Relaxed structures: P63/mmc Mg(0001) on F-43m ScPtSb(100)

15 cells of Mg(0001) on 6 of ScPtSb(100), with [11-20] along [01-1]; the film is strained by −1.2% and −4.9% in the plane and +1.4% along its normal. The learned potential PET-MAD placed the film on the substrate, for up to three pairs of terminations. DFT then relaxed up to 6 Å on each side of the interface, with the rest of the substrate held and the rest of the film rigid, and the same atoms of each slab alone.

The interface (Mg75Pt42Sb42Sc42), relaxed in r2SCAN+rVV10:
201
Lattice="0 8.9639 0 -13.4459 -4.482 0 0 0 48" pbc="T T F"
Pt -6.719 -0.002 7.15
Pt -11.201 4.48 7.15
Pt -2.237 4.48 7.15
Sb -11.201 -2.067 8.142
Sb -11.203 2.065 8.147
Sb -2.239 2.065 8.147
Sb -6.719 2.415 8.142
Sb -6.721 6.547 8.147
Sb -2.237 6.897 8.142
Sc -13.412 0.001 8.33
Sc -8.993 0.002 8.328
Sc -4.448 0.001 8.33
Sc -0.029 0.002 8.328
Sc -8.93 4.483 8.33
Sc -4.511 4.484 8.328
Pt -13.443 -2.24 9.849
Pt -8.962 -2.24 9.85
Pt -13.444 2.243 9.85
Pt -8.961 2.242 9.849
Pt -4.48 2.243 9.85
Pt -4.479 6.724 9.849
Sb -13.44 -4.481 11.431
Sc -11.201 -2.235 11.409
Sb -8.958 0.001 11.431
Sb -4.483 0.001 11.431
Sc -11.201 2.239 11.408
Sc -6.719 2.247 11.409
Sc -2.237 2.239 11.408
Sb -8.965 4.483 11.431
Sb -4.477 4.483 11.431
Sb -0.001 4.483 11.431
Sc -6.719 6.721 11.408
Sc -2.237 6.729 11.409
Pt -11.205 0 12.996
Pt -6.723 0 12.996
Pt -2.241 0 12.996
Pt -11.205 4.482 12.996
Pt -6.723 4.482 12.996
Pt -2.241 4.482 12.996
Sb -11.205 -2.241 14.581
Sb -6.723 -2.241 14.581
Sc -8.964 0 14.581
Sc -4.482 0 14.581
Sc 0 0 14.581
Sb -11.205 2.241 14.581
Sb -6.723 2.241 14.581
Sb -2.241 2.241 14.581
Sc -8.964 4.482 14.581
Sc -4.482 4.482 14.581
Sc 0 4.482 14.581
Sb -2.241 6.723 14.581
Pt -8.964 -2.241 16.165
Pt -8.964 2.241 16.165
Pt -4.482 2.241 16.165
Pt 0 2.241 16.165
Pt -4.482 6.723 16.165
Pt 0 6.723 16.165
Sc -11.205 -2.241 17.75
Sc -6.723 -2.241 17.75
Sb -8.964 0 17.75
Sb -4.482 0 17.75
Sb 0 0 17.75
Sc -11.205 2.241 17.75
Sc -6.723 2.241 17.75
Sc -2.241 2.241 17.75
Sb -8.964 4.482 17.75
Sb -4.482 4.482 17.75
Sb 0 4.482 17.75
Sc -2.241 6.723 17.75
Pt -11.205 0 19.334
Pt -6.723 0 19.334
Pt -2.241 0 19.334
Pt -11.205 4.482 19.334
Pt -6.723 4.482 19.334
Pt -2.241 4.482 19.334
Sb -11.205 -2.241 20.919
Sb -6.723 -2.241 20.919
Sc -8.964 0 20.919
Sc -4.482 0 20.919
Sc 0 0 20.919
Sb -11.205 2.241 20.919
Sb -6.723 2.241 20.919
Sb -2.241 2.241 20.919
Sc -8.964 4.482 20.919
Sc -4.482 4.482 20.919
Sc 0 4.482 20.919
Sb -2.241 6.723 20.919
Pt -8.964 -2.241 22.504
Pt -8.964 2.241 22.504
Pt -4.482 2.241 22.504
Pt 0 2.241 22.504
Pt -4.482 6.723 22.504
Pt 0 6.723 22.504
Sc -11.209 -2.25 24.072
Sb -8.962 -0.007 24.066
Sb -4.478 0.002 24.087
Sb -0.015 0.007 24.087
Sc -11.205 2.229 24.062
Sc -6.724 2.229 24.068
Sc -2.244 2.263 24.111
Sb -8.966 4.476 24.07
Sb -4.471 4.489 24.085
Sb -0.007 4.483 24.085
Sc -6.721 6.715 24.075
Sc -2.24 6.746 24.11
Pt -11.198 -0.019 25.611
Pt -6.73 -0.016 25.618
Pt -11.21 4.469 25.625
Pt -6.724 4.471 25.633
Pt -2.254 0.036 25.679
Pt -2.231 4.519 25.679
Sb -11.087 -2.271 27.236
Sb -6.848 -2.263 27.247
Sb -11.261 2.227 27.185
Sb -6.676 2.227 27.2
Sc -8.973 4.419 27.229
Sc -4.471 4.46 27.243
Sc -8.97 -0.119 27.25
Sc -13.404 0.118 27.265
Sc -4.52 0.126 27.28
Sb -2.242 2.29 27.329
Sb -2.242 6.771 27.33
Sc -0.019 8.922 27.263
Pt -13.318 -2.192 28.666
Pt -8.976 2.095 28.653
Pt -4.611 6.798 28.673
Mg -8.989 -2.538 29.731
Mg -3.704 2.757 30.028
Mg -11.451 1.825 30.098
Mg -6.559 1.8 30.129
Mg -11.782 4.838 30.145
Mg -6.2 4.83 30.099
Mg -0.867 7.225 30.07
Mg -11.588 -1.194 30.362
Mg -6.383 -1.193 30.37
Mg -3.657 -0.287 30.403
Mg -0.851 4.217 30.389
Mg -8.994 0.297 30.592
Mg -1.129 1.21 30.59
Mg -3.411 5.651 30.608
Mg -8.976 3.645 30.678
Mg -7.417 6.016 32.745
Mg -4.671 1.48 32.79
Mg -12.708 3.21 32.764
Mg -2.04 3.079 32.936
Mg -12.767 -2.758 32.977
Mg -4.677 -1.543 33.03
Mg -10.018 -1.331 32.951
Mg -7.305 0.073 33.039
Mg -12.663 0.206 32.974
Mg -10.023 1.699 33.043
Mg -7.313 3.065 33.031
Mg -4.7 4.475 33.044
Mg -1.881 6.047 33.007
Mg -2.002 0.026 33.056
Mg -10.122 4.701 33.082
Mg -9.083 -2.894 35.587
Mg -11.773 -1.4 35.587
Mg -6.394 -1.4 35.587
Mg -9.083 0.094 35.587
Mg -3.705 0.094 35.587
Mg -11.773 1.588 35.587
Mg -6.394 1.588 35.587
Mg -1.016 1.588 35.587
Mg -9.083 3.082 35.587
Mg -3.705 3.082 35.587
Mg -11.773 4.576 35.587
Mg -6.394 4.576 35.587
Mg -1.016 4.576 35.587
Mg -3.705 6.07 35.587
Mg -1.016 7.564 35.587
Mg -12.718 -2.895 38.215
Mg -10.028 -1.401 38.215
Mg -4.65 -1.401 38.215
Mg -12.718 0.093 38.215
Mg -7.339 0.093 38.215
Mg -1.961 0.093 38.215
Mg -10.028 1.587 38.215
Mg -4.65 1.587 38.215
Mg -12.718 3.081 38.215
Mg -7.339 3.081 38.215
Mg -1.961 3.081 38.215
Mg -10.028 4.575 38.215
Mg -4.65 4.575 38.215
Mg -7.339 6.069 38.215
Mg -1.961 6.069 38.215
Mg -9.081 -2.894 40.866
Mg -11.77 -1.4 40.866
Mg -6.392 -1.4 40.866
Mg -9.081 0.094 40.866
Mg -3.703 0.094 40.866
Mg -11.77 1.588 40.866
Mg -6.392 1.588 40.866
Mg -1.013 1.588 40.866
Mg -9.081 3.082 40.866
Mg -3.703 3.082 40.866
Mg -11.77 4.576 40.866
Mg -6.392 4.576 40.866
Mg -1.013 4.576 40.866
Mg -3.703 6.07 40.866
Mg -1.013 7.564 40.866

The strained slab of P63/mmc Mg(0001) alone (Mg75), relaxed in r2SCAN+rVV10:
75
Lattice="0 8.9639 0 -13.4459 -4.482 0 0 0 24" pbc="T T F"
Mg -9.082 -2.89 6.729
Mg -11.771 -1.395 6.727
Mg -6.392 -1.396 6.73
Mg -9.081 0.098 6.729
Mg -3.703 0.099 6.727
Mg -11.771 1.593 6.727
Mg -6.393 1.592 6.728
Mg -1.014 1.592 6.728
Mg -9.082 3.086 6.728
Mg -3.703 3.086 6.727
Mg -11.771 4.581 6.726
Mg -6.393 4.58 6.726
Mg -1.014 4.58 6.73
Mg -3.703 6.074 6.728
Mg -1.015 7.567 6.723
Mg -12.732 -2.886 9.377
Mg -10.043 -1.393 9.379
Mg -4.662 -1.392 9.379
Mg -12.732 0.101 9.38
Mg -7.352 0.101 9.379
Mg -1.973 0.101 9.378
Mg -10.043 1.595 9.378
Mg -4.664 1.596 9.378
Mg -12.733 3.091 9.38
Mg -7.354 3.089 9.379
Mg -1.975 3.088 9.379
Mg -10.043 4.583 9.378
Mg -4.665 4.584 9.378
Mg -7.354 6.077 9.379
Mg -1.974 6.077 9.376
Mg -9.084 -2.89 11.999
Mg -11.773 -1.396 11.999
Mg -6.395 -1.397 11.999
Mg -9.084 0.098 11.999
Mg -3.706 0.097 11.999
Mg -11.773 1.592 11.999
Mg -6.395 1.591 11.999
Mg -1.017 1.591 11.999
Mg -9.084 3.085 11.999
Mg -3.706 3.085 11.999
Mg -11.773 4.58 11.999
Mg -6.395 4.58 11.999
Mg -1.017 4.58 11.999
Mg -3.706 6.073 11.999
Mg -1.017 7.567 11.999
Mg -12.719 -2.891 14.626
Mg -10.029 -1.397 14.626
Mg -4.651 -1.397 14.626
Mg -12.719 0.097 14.626
Mg -7.34 0.097 14.626
Mg -1.962 0.097 14.626
Mg -10.029 1.591 14.626
Mg -4.651 1.591 14.626
Mg -12.719 3.085 14.626
Mg -7.34 3.085 14.626
Mg -1.962 3.085 14.626
Mg -10.029 4.579 14.626
Mg -4.651 4.579 14.626
Mg -7.34 6.073 14.626
Mg -1.962 6.073 14.626
Mg -9.082 -2.891 17.277
Mg -11.771 -1.397 17.277
Mg -6.393 -1.397 17.277
Mg -9.082 0.097 17.277
Mg -3.703 0.097 17.277
Mg -11.771 1.591 17.277
Mg -6.393 1.591 17.277
Mg -1.014 1.591 17.277
Mg -9.082 3.085 17.277
Mg -3.703 3.085 17.277
Mg -11.771 4.579 17.277
Mg -6.393 4.579 17.277
Mg -1.014 4.579 17.277
Mg -3.703 6.073 17.277
Mg -1.014 7.567 17.277
